Relaxed crystal structures

CsSn3 (P63/mmc), relaxed in r2SCAN:
{"group": "P6_3/mmc", "cell": {"a": 8.166, "c": 5.571}, "sites": [["Cs", "2c", "1/3", "2/3", 0.25], ["Sn", "6h", 0.8782, 0.7564, 0.25]]}

CsPb3 (P63/mmc), relaxed in PBEsol:
{"group": "P6_3/mmc", "cell": {"a": 7.971, "c": 5.697}, "sites": [["Cs", "2c", "1/3", "2/3", 0.25], ["Pb", "6h", 0.8684, 0.7368, 0.25]]}

CsAu3 (P63/mmc), relaxed in PBEsol:
{"group": "P6_3/mmc", "cell": {"a": 7.887, "c": 4.353}, "sites": [["Cs", "2c", "1/3", "2/3", 0.25], ["Au", "6h", 0.8771, 0.7542, 0.25]]}

BaSi3 (P63/mmc), relaxed in r2SCAN:
{"group": "P6_3/mmc", "cell": {"a": 6.882, "c": 4.572}, "sites": [["Ba", "2c", "1/3", "2/3", 0.25], ["Si", "6h", 0.8806, 0.7612, 0.25]]}

RaPb3 (P63/mmc), relaxed in PBEsol:
{"group": "P6_3/mmc", "cell": {"a": 7.536, "c": 5.626}, "sites": [["Ra", "2c", "1/3", "2/3", 0.25], ["Pb", "6h", 0.8559, 0.7118, 0.25]]}
